Relaxed structures: Fm-3m Pt(111) on Pm-3m VRh3(111)

4 cells of Pt(111) on 1 of VRh3(111), with [01-1] along [10-1]; the film is strained by −4.2% and −4.2% in the plane and +5.7% along its normal. The learned potential PET-MAD placed the film on the substrate, for up to three pairs of terminations. DFT then relaxed up to 6 Å on each side of the interface, with the rest of the substrate held and the rest of the film rigid, and the same atoms of each slab alone.

The interface (Pt24Rh18V6), relaxed in r2SCAN+rVV10:
48
Lattice="5.3306 0 0 -2.6653 4.6164 0 0 0 38.4" pbc="T T F"
Rh 0.001 1.569 6.656
Rh -1.319 3.835 6.653
Rh 1.304 3.842 6.654
V 2.668 1.541 6.812
V -0.008 3.082 8.677
Rh 1.324 0.768 8.811
Rh 4 0.769 8.811
Rh 2.662 3.086 8.811
V 0.005 0.003 11.032
Rh 2.666 0.004 10.974
Rh 1.334 2.305 10.975
Rh 3.993 2.308 10.975
Rh -0.001 1.538 13.145
V 2.666 1.535 13.083
Rh -1.329 3.845 13.146
Rh 1.333 3.846 13.143
Rh 1.322 0.763 15.315
Rh 4.002 0.763 15.31
Rh 2.663 3.083 15.315
V 0.002 3.073 15.395
Rh -1.324 2.304 17.435
Rh 1.333 2.303 17.438
Rh 0.003 4.601 17.436
V -2.654 4.608 17.476
Pt 4.009 0.748 19.697
Pt 1.328 0.751 19.695
Pt 0.001 3.063 19.747
Pt 2.667 3.07 19.699
Pt 0.133 1.615 22.127
Pt 2.801 1.619 22.143
Pt -1.2 3.929 22.129
Pt 1.464 3.925 22.127
Pt 0.622 0.402 24.551
Pt 3.287 0.401 24.565
Pt -0.712 2.709 24.556
Pt 1.954 2.711 24.563
Pt -0.272 1.485 26.978
Pt 2.394 1.485 26.978
Pt -1.604 3.793 26.978
Pt 1.061 3.793 26.978
Pt 1.065 2.251 29.366
Pt 3.731 2.251 29.366
Pt -0.267 4.56 29.366
Pt 2.398 4.56 29.366
Pt 1.062 0.711 31.807
Pt 3.728 0.711 31.807
Pt -0.27 3.019 31.807
Pt 2.395 3.019 31.807

The strained slab of Fm-3m Pt(111) alone (Pt24), relaxed in r2SCAN+rVV10:
24
Lattice="5.3306 0 0 -2.6653 4.6164 0 0 0 25.6" pbc="T T F"
Pt 0.932 0.539 6.784
Pt 3.597 0.539 6.785
Pt -0.401 2.848 6.783
Pt 2.264 2.848 6.785
Pt -0.012 1.526 9.212
Pt 2.653 1.526 9.213
Pt -1.345 3.835 9.212
Pt 1.321 3.835 9.213
Pt 0.572 0.319 11.613
Pt 3.237 0.319 11.613
Pt -0.761 2.627 11.612
Pt 1.904 2.627 11.613
Pt -0.244 1.388 14.022
Pt 2.421 1.388 14.022
Pt -1.577 3.696 14.022
Pt 1.089 3.696 14.022
Pt 1.093 2.154 16.41
Pt 3.758 2.154 16.41
Pt -0.24 4.462 16.41
Pt 2.425 4.462 16.41
Pt 1.09 0.613 18.851
Pt 3.755 0.613 18.851
Pt -0.243 2.921 18.851
Pt 2.422 2.921 18.851
